Relaxed surfaces of PbIn16Se7S16 (Cmm2)

Miller indices refer to the conventional cell with roughly a = 14.7 Å, b = 14.5 Å, c = 11.2 Å. A slab's termination, or an adsorbate's site, needn't be the most stable one. Unless it was free, the lattice is the bulk crystal's, which may come from another functional.

A (111) slab (32 In, 2 Pb, 32 S and 14 Se atoms), relaxed in r2SCAN with the first 28 atoms held:
80
Lattice="10.4586 0 0 0.1518 15.406 0 0 0 29.7247" pbc="T T F"
S 1.078 2.039 12.76
S 1.286 9.903 12.871
S 6.463 13.783 13.037
In 3.558 2.378 13.124
S 6.594 5.767 13.103
In 4.12 6.372 13.096
In 3.748 10.151 13.324
In 3.949 13.964 13.299
Pb 10.307 5.531 14.288
S 3.561 4.369 14.616
S 3.613 0.495 14.835
In 1.265 8.128 14.787
S 3.876 8.119 14.801
In 1.08 0.72 14.917
Se 7.656 10.144 14.889
S 3.843 12.03 14.933
Se 10.383 13.96 14.959
In 6.357 12.306 15.094
In 6.035 4.409 15.22
Se 7.293 2.206 15.26
S 0.824 2.538 16.597
S 1.157 9.929 16.596
S 6.279 6.246 16.827
In 8.89 6.232 16.838
In 9.129 10.164 16.942
S 6.542 13.989 16.904
In 9.075 14.088 17.121
In 8.799 2.505 17.279
S 3.566 5.329 6.839
Se 7.265 2.661 7.395
Se 10.134 5.472 7.628
In 5.573 4.455 7.839
Se 7.846 8.795 7.863
In 5.288 10.168 8.279
In 1.994 6.321 8.427
S 1.331 2.071 8.756
In 9.514 2.965 8.809
S 1.498 8.884 8.932
S 6.283 12.948 9.079
In 8.515 6.469 9.422
In 9.462 9.739 9.508
In 8.435 13.849 9.637
S 6.051 6.003 9.685
S 9.026 0.51 10.416
In 1.112 0.58 10.685
S 9.049 4.229 10.93
S 9.274 11.815 10.899
Se 5.054 2.115 11.09
Se 2.413 5.808 11.178
Se 2.579 13.81 11.153
In 6.646 4.061 11.29
In 1.205 8.082 11.258
In 6.679 11.927 11.346
S 9.176 7.946 11.354
Se 5.449 9.704 11.456
Se 5.08 2.373 18.283
S 9.005 8.183 18.499
S 9.098 12.038 18.595
In 1.183 1.23 18.744
Se 4.929 10.616 18.671
S 9.186 0.524 18.801
S 8.777 4.456 18.778
In 6.266 4.598 18.761
Se 2.458 6.55 18.799
In 1.03 8.658 18.76
In 6.564 12.498 18.992
Se 2.678 14.439 18.997
S 1.455 2.948 20.485
In 3.955 2.852 20.53
S 1.301 10.209 20.641
In 3.976 7.059 20.707
Pb 0.887 12.93 20.83
S 6.74 14.018 20.84
In 3.776 10.597 20.97
S 5.317 4.982 21.068
In 4.414 14.525 21.1
In 1.339 0.899 22.345
S 4.566 8.68 22.297
S 3.227 12.663 22.285
S 4.047 1.217 22.408

A (111) slab (32 In, 2 Pb, 32 S and 14 Se atoms), relaxed in r2SCAN with the first 29 atoms held:
80
Lattice="10.4586 0 0 0.1518 15.406 0 0 0 29.6521" pbc="T T F"
S 1.078 2.039 12.429
S 1.286 9.903 12.541
S 6.463 13.783 12.706
In 3.558 2.378 12.793
S 6.594 5.767 12.772
In 4.12 6.372 12.765
In 3.748 10.151 12.994
In 3.949 13.964 12.969
Pb 10.307 5.531 13.957
S 3.561 4.369 14.285
S 3.613 0.495 14.505
In 1.265 8.128 14.456
S 3.876 8.119 14.47
In 1.08 0.72 14.587
Se 7.656 10.144 14.558
S 3.843 12.03 14.603
Se 10.383 13.96 14.628
In 6.357 12.306 14.763
Se 7.293 2.206 14.929
In 6.035 4.409 14.889
S 0.824 2.538 16.266
S 1.157 9.929 16.266
S 6.279 6.246 16.497
In 8.89 6.232 16.507
In 9.129 10.164 16.612
S 6.542 13.989 16.573
In 9.075 14.088 16.79
In 8.799 2.505 16.949
S 8.998 8.178 18.16
Se 7.644 9.365 7.611
In 4.829 10.561 8.034
S 1.369 9.657 8.632
S 1.585 1.937 8.654
S 6.143 13.332 8.832
S 8.38 4.506 9.248
In 7.58 7.337 9.238
In 9.512 10.097 9.235
In 9.945 2.765 9.347
S 5.451 6.277 9.268
In 8.279 14.123 9.502
In 1.335 0.372 10.538
S 9.171 0.598 10.51
In 6.255 4.394 10.645
In 1.315 8.262 10.637
S 9.127 12.103 10.712
Se 5.196 2.092 10.885
S 9.168 8.158 10.934
Se 2.556 13.537 10.887
Se 2.359 5.975 10.961
Se 5.349 9.804 10.995
In 6.584 12.006 10.967
S 9.054 12.049 18.265
S 8.862 4.453 18.436
In 1.038 8.554 18.392
S 9.165 0.515 18.465
In 1.156 1.258 18.451
In 6.388 4.933 18.614
Se 2.487 6.481 18.611
Se 5.067 10.467 18.589
Se 5.106 2.747 18.668
In 6.524 12.53 18.704
Se 2.636 14.455 18.697
S 1.184 10.255 20.185
S 1.229 2.848 20.312
S 6.337 6.771 20.285
Pb 0.777 13.013 20.482
S 6.639 14.118 20.507
In 3.815 6.884 20.732
In 3.649 10.582 20.708
In 3.687 2.945 20.771
In 4.304 14.509 20.859
In 1.064 0.714 22.034
S 3.08 12.642 21.993
In 6.5 5.24 22.234
S 4.01 4.877 22.34
S 3.726 8.711 22.343
S 3.748 1.023 22.354
In 0.912 8.888 22.894
Se 9.504 7.026 23.233
Se 8.58 4.784 23.45

A (201) slab (32 In, 2 Pb, 32 S and 14 Se atoms), relaxed in r2SCAN with the first 27 atoms held:
80
Lattice="14.683 0 0 -7.3415 13.5451 0 0 0 27.1176" pbc="T T F"
S 0 7.912 11.638
S 4.001 1.349 11.735
S 10.682 1.349 11.735
S 5.497 4.808 11.718
S 9.186 4.808 11.718
S -1.752 11.357 11.706
S 1.752 11.357 11.706
S -1.845 4.684 11.906
S 1.845 4.684 11.906
S 7.342 8.256 11.867
S -5.364 11.587 11.857
S 5.364 11.587 11.857
In 7.342 3.79 13.259
In -3.52 10.814 13.431
In 3.52 10.814 13.431
In 0 4.192 13.544
Pb 7.342 0.82 13.686
Se -3.671 8.418 14.23
Se 3.671 8.418 14.23
Se 0 1.773 14.314
S 7.342 5.837 14.789
S -3.34 12.781 14.944
S 3.34 12.781 14.944
S 0 6.183 15.015
Se 7.342 11.107 15.393
Se 3.565 3.99 15.773
Se 11.118 3.99 15.773
In 2.195 1.05 7.065
In 12.488 1.05 7.065
In 7.342 8.123 8.017
Se 7.342 5.729 8.079
Se -3.838 12.393 8.069
Se 3.838 12.393 8.069
S 0 9.718 8.422
S 3.456 3.184 8.614
S 11.227 3.184 8.614
S 7.342 10.321 8.736
Se -3.813 8.041 9.587
Se 3.813 8.041 9.587
Se 0 1.17 9.957
In -1.665 9.366 10.143
In 1.665 9.366 10.143
In 5.304 2.835 10.183
In 9.379 2.835 10.183
Se 7.342 1.264 10.393
In -3.499 12.726 10.48
In 3.499 12.726 10.48
In 2.061 2.54 10.601
In 12.622 2.54 10.601
In 5.539 9.544 10.601
In 9.144 9.544 10.601
In 0 5.761 10.739
In 7.342 6.068 10.73
Se 0 10.841 16.218
In -5.313 12.338 16.448
In 5.313 12.338 16.448
In 5.599 5.29 16.528
In 9.084 5.29 16.528
In -1.726 5.484 16.785
In 1.726 5.484 16.785
In -3.49 8.623 16.792
In 3.49 8.623 16.792
In 0 1.99 16.858
In -1.965 12.176 17.062
In 1.965 12.176 17.062
S 5.457 7.405 17.813
S 9.226 7.405 17.813
Pb 7.342 9.219 17.946
S 1.808 0.672 17.967
S 12.875 0.672 17.967
In 7.342 1.768 18.018
S -3.916 10.823 17.954
S 3.916 10.823 17.954
S 5.191 0.826 18.078
S 9.492 0.826 18.078
S 0 4.115 18.077
S 7.342 4.205 18.084
S -1.819 7.494 18.09
S 1.819 7.494 18.09
In 7.342 13.025 19.686
